Relaxed structures from a DFT study of atomic O adsorbed on hydroxylated α-Al2O3(0001), with 5.1 terminal OH and 5.1 bridging OH per nm²

They can include metastable forms and reference structures, such as a clean host or a free molecule. Learned potentials proposed many of the starting structures, and made any amorphous part.

A slab (Al56H28O99), relaxed in r2SCAN+rVV10 with the first 56 atoms held:
183
Lattice="12.5758 0 0 -6.2879 10.891 0 0 0 29" pbc="T T F"
H 12.078 0.426 5.001
H 7.579 1.984 5.002
H 3.086 3.545 5.004
H -1.402 5.098 5.001
H 6.686 6.653 5.001
H 2.189 8.203 5
H -2.3 9.76 5
O 7.993 1.371 5.608
O 3.509 2.935 5.607
O -0.982 4.489 5.608
O 7.103 6.043 5.608
O 2.608 7.595 5.608
O -1.886 9.149 5.608
O 6.199 10.703 5.608
H 1.772 1.181 7.071
H 9.855 2.739 7.071
H 5.361 4.297 7.069
H 0.868 5.855 7.068
H -3.622 7.409 7.069
H 4.464 8.963 7.069
H -0.028 10.52 7.068
Al 7.934 1.521 7.303
Al 3.443 3.078 7.303
Al -1.048 4.633 7.303
Al 7.036 6.189 7.303
Al 2.545 7.744 7.303
Al -1.947 9.3 7.302
Al 6.138 10.855 7.303
O 1.209 1.086 7.858
O 9.293 2.642 7.858
O 4.803 4.198 7.859
O 0.311 5.755 7.858
O -4.18 7.31 7.858
O 3.904 8.866 7.857
O -0.588 10.422 7.856
O 10.981 0.625 8.012
O 3.784 1.529 8.037
O 6.489 2.181 8.012
O -0.707 3.085 8.038
O 1.997 3.737 8.011
O 7.378 4.64 8.038
O -2.493 5.293 8.012
O 2.887 6.196 8.038
O 5.591 6.848 8.012
O -1.605 7.752 8.038
O 1.1 8.405 8.012
O 6.479 9.307 8.038
O -3.392 9.96 8.012
O 1.988 10.864 8.038
Al 5.336 1.127 8.858
Al 0.845 2.683 8.858
Al 8.929 4.239 8.858
Al 4.438 5.795 8.858
Al -0.054 7.351 8.858
Al -4.545 8.906 8.858
Al 3.539 10.462 8.858
Al 2.731 0.522 9.201
Al 10.818 2.078 9.203
Al 6.323 3.632 9.2
Al 1.833 5.188 9.205
Al -2.656 6.742 9.203
Al 5.428 8.299 9.202
Al 0.936 9.855 9.203
O 4.304 0.079 10.095
O 6.748 0.548 10.13
O 9.607 0.962 10.143
O -0.19 1.635 10.094
O 2.253 2.107 10.126
O 5.114 2.518 10.139
O 7.896 3.19 10.097
O 10.336 3.662 10.126
O 0.626 4.079 10.138
O 3.404 4.748 10.1
O 5.845 5.213 10.123
O 8.709 5.631 10.137
O -1.083 6.304 10.101
O 1.358 6.777 10.135
O 4.217 7.19 10.143
O 7.001 7.855 10.094
O -3.133 8.324 10.128
O -0.271 8.745 10.146
O 2.508 9.415 10.104
O 4.949 9.883 10.129
O -4.764 10.294 10.132
Al 12.565 0.007 10.945
Al 8.071 1.565 10.95
Al 7.169 6.222 10.946
Al 3.572 3.117 10.962
Al -0.91 4.67 10.958
Al 2.682 7.782 10.964
Al -1.814 9.339 10.951
Al 5.396 1.039 11.453
Al 0.911 2.591 11.472
Al 9.005 4.14 11.463
Al 4.497 5.693 11.462
Al 0.02 7.248 11.47
Al -4.473 8.804 11.456
Al 3.612 10.37 11.46
O 8.36 0.067 12.289
O 11.216 0.483 12.3
O 1.096 0.933 12.278
O 3.867 1.63 12.274
O 6.727 2.04 12.287
O 9.172 2.508 12.324
O -0.637 3.192 12.259
O 2.234 3.599 12.298
O 4.677 4.062 12.309
O 7.462 4.734 12.269
O -2.256 5.164 12.286
O 0.195 5.63 12.331
O 2.965 6.297 12.287
O 5.832 6.702 12.275
O 8.275 7.177 12.318
O -1.519 7.854 12.285
O 1.344 8.282 12.31
O 3.779 8.745 12.336
O 6.565 9.392 12.266
O -3.151 9.818 12.286
O -0.72 10.3 12.314
Al 2.654 0.524 13.207
Al 6.239 3.629 13.205
Al -2.733 6.738 13.219
Al 5.363 8.269 13.204
Al 0.834 9.867 13.187
Al 10.755 2.084 13.26
Al 1.766 5.17 13.279
Al 8.122 1.48 13.544
Al -0.848 4.578 13.549
Al 7.238 6.12 13.544
Al -6.203 10.786 13.532
Al 3.634 3.03 13.57
Al 2.754 7.689 13.569
Al -1.752 9.244 13.555
O 6.987 0.407 14.412
O 9.655 1.087 14.403
O -0.28 1.522 14.387
O 2.481 1.944 14.398
O 5.2 2.608 14.379
O -2.017 3.545 14.4
O 0.668 4.171 14.382
O 6.078 5.07 14.388
O 8.784 5.733 14.384
O 1.597 6.653 14.421
O 4.303 7.271 14.367
O -2.894 8.192 14.424
O -0.18 8.856 14.381
O 5.226 9.719 14.393
O -4.671 10.377 14.373
O 6.868 7.701 14.548
O 7.763 3.066 14.561
O 3.275 4.587 14.602
O -1.214 6.186 14.568
O -2.108 10.833 14.555
O 2.462 9.286 14.712
Al 3.811 10.446 15.017
Al 5.528 1.062 15.108
Al 9.12 4.186 15.116
Al 4.619 5.715 15.106
Al 0.149 7.301 15.117
Al -4.362 8.828 15.11
Al 1.132 2.712 15.242
H 7.175 2.989 15.329
H -1.782 6.083 15.349
H 6.329 7.551 15.345
H -2.703 10.761 15.318
H 1.773 9.236 15.393
H 2.788 4.279 15.485
O -0.226 1.67 15.872
H 11.405 0.765 16.451
O 2.001 3.545 16.552
O 10.69 0.007 16.707
O 5.429 1.209 16.808
O 9.045 4.325 16.817
O 4.761 6.002 16.788
O 0.125 7.483 16.817
O -4.532 8.951 16.807
H 2.615 3.055 17.106
H 4.909 10.215 17.166
H 5.716 0.533 17.421
H 9.499 3.728 17.409
H 5.212 5.398 17.376
H 0.565 6.847 17.381
H -4.161 8.312 17.415

A slab (Al56H28O99), relaxed in r2SCAN+rVV10 with the first 56 atoms held:
183
Lattice="12.5758 0 0 -6.2879 10.891 0 0 0 29" pbc="T T F"
H 12.078 0.426 5.001
H 7.579 1.984 5.002
H 3.086 3.545 5.004
H -1.402 5.098 5.001
H 6.686 6.653 5.001
H 2.189 8.203 5
H -2.3 9.76 5
O 7.993 1.371 5.608
O 3.509 2.935 5.607
O -0.982 4.489 5.608
O 7.103 6.043 5.608
O 2.608 7.595 5.608
O -1.886 9.149 5.608
O 6.199 10.703 5.608
H 1.772 1.181 7.071
H 9.855 2.739 7.071
H 5.361 4.297 7.069
H 0.868 5.855 7.068
H -3.622 7.409 7.069
H 4.464 8.963 7.069
H -0.028 10.52 7.068
Al 7.934 1.521 7.303
Al 3.443 3.078 7.303
Al -1.048 4.633 7.303
Al 7.036 6.189 7.303
Al 2.545 7.744 7.303
Al -1.947 9.3 7.302
Al 6.138 10.855 7.303
O 1.209 1.086 7.858
O 9.293 2.642 7.858
O 4.803 4.198 7.859
O 0.311 5.755 7.858
O -4.18 7.31 7.858
O 3.904 8.866 7.857
O -0.588 10.422 7.856
O 10.981 0.625 8.012
O 3.784 1.529 8.037
O 6.489 2.181 8.012
O -0.707 3.085 8.038
O 1.997 3.737 8.011
O 7.378 4.64 8.038
O -2.493 5.293 8.012
O 2.887 6.196 8.038
O 5.591 6.848 8.012
O -1.605 7.752 8.038
O 1.1 8.405 8.012
O 6.479 9.307 8.038
O -3.392 9.96 8.012
O 1.988 10.864 8.038
Al 5.336 1.127 8.858
Al 0.845 2.683 8.858
Al 8.929 4.239 8.858
Al 4.438 5.795 8.858
Al -0.054 7.351 8.858
Al -4.545 8.906 8.858
Al 3.539 10.462 8.858
Al 2.732 0.52 9.204
Al 10.817 2.076 9.203
Al 6.326 3.632 9.203
Al 1.833 5.189 9.201
Al -2.658 6.745 9.203
Al 5.427 8.3 9.203
Al 0.935 9.856 9.203
O 4.305 0.08 10.099
O 6.745 0.549 10.13
O 9.607 0.965 10.141
O -0.186 1.634 10.098
O 2.255 2.104 10.129
O 5.116 2.519 10.142
O 7.897 3.191 10.099
O 10.338 3.659 10.128
O 0.625 4.075 10.138
O 3.406 4.747 10.097
O 5.848 5.216 10.129
O 8.709 5.631 10.14
O -1.086 6.304 10.096
O 1.356 6.773 10.125
O 4.218 7.188 10.139
O 7 7.858 10.098
O -3.135 8.328 10.13
O -0.275 8.744 10.14
O 2.508 9.415 10.097
O 4.949 9.883 10.128
O -4.765 10.299 10.141
Al 12.561 0.003 10.954
Al 8.069 1.56 10.957
Al 3.577 3.117 10.954
Al -0.914 4.673 10.95
Al 7.173 6.229 10.955
Al 2.679 7.784 10.952
Al -1.812 9.339 10.957
Al 5.405 1.031 11.464
Al 0.914 2.586 11.46
Al 8.999 4.144 11.462
Al 4.508 5.699 11.459
Al 0.014 7.256 11.46
Al -4.473 8.808 11.465
Al 3.608 10.366 11.461
O 8.358 0.072 12.277
O 11.221 0.487 12.287
O 1.087 0.957 12.322
O 3.865 1.626 12.282
O 6.73 2.045 12.293
O 9.17 2.514 12.324
O -0.625 3.182 12.273
O 2.238 3.598 12.287
O 4.677 4.069 12.318
O 7.458 4.736 12.277
O -2.254 5.155 12.287
O 0.192 5.622 12.307
O 2.969 6.295 12.271
O 5.831 6.711 12.288
O 8.275 7.178 12.323
O -1.522 7.85 12.279
O 1.339 8.268 12.285
O 3.782 8.735 12.317
O 6.563 9.406 12.277
O -3.152 9.825 12.291
O -0.71 10.292 12.323
Al 2.656 0.515 13.225
Al 10.744 2.07 13.217
Al 6.246 3.629 13.215
Al 1.76 5.185 13.211
Al -2.725 6.736 13.24
Al 5.353 8.294 13.219
Al 0.862 9.848 13.222
Al -0.843 4.584 13.542
Al 2.748 7.689 13.549
Al 8.14 1.464 13.558
Al 3.644 3.021 13.555
Al 7.238 6.134 13.552
Al -1.743 9.244 13.556
Al -6.235 10.799 13.553
O 6.985 0.412 14.407
O 9.692 1.056 14.381
O 2.49 1.973 14.418
O 5.197 2.617 14.378
O -1.991 3.525 14.404
O 0.706 4.175 14.372
O 6.086 5.08 14.406
O 8.781 5.723 14.38
O 1.596 6.636 14.398
O 4.297 7.283 14.378
O -2.898 8.197 14.408
O -0.195 8.835 14.384
O 5.188 9.748 14.406
O -4.686 10.396 14.383
O -1.214 6.165 14.547
O -0.315 1.504 14.559
O 7.779 3.056 14.589
O 3.28 4.617 14.559
O 6.872 7.728 14.563
O 2.378 9.283 14.553
O -2.108 10.841 14.571
Al 5.541 1.071 15.119
Al 1.036 2.631 15.113
Al 9.141 4.184 15.106
Al 4.639 5.737 15.115
Al 0.141 7.278 15.108
Al -4.343 8.848 15.121
Al 3.74 10.398 15.118
H 11.697 1.411 15.345
H 2.718 4.524 15.345
H 1.829 9.176 15.347
H 7.197 2.947 15.36
H -1.703 5.956 15.381
H 6.317 7.626 15.354
H -2.663 10.733 15.362
O 5.5 1.248 16.81
O 0.9 2.816 16.804
O 4.564 5.881 16.81
O 0.1 7.355 16.81
O -4.405 8.987 16.816
O 3.651 10.501 16.812
O 9.081 4.188 16.859
O -2.364 5.16 16.875
H -1.66 4.611 17.255
H 5.943 0.664 17.424
H 1.262 2.208 17.447
H 4.975 5.272 17.421
H 0.682 6.85 17.376
H -3.962 8.381 17.41
H 4.084 9.897 17.414
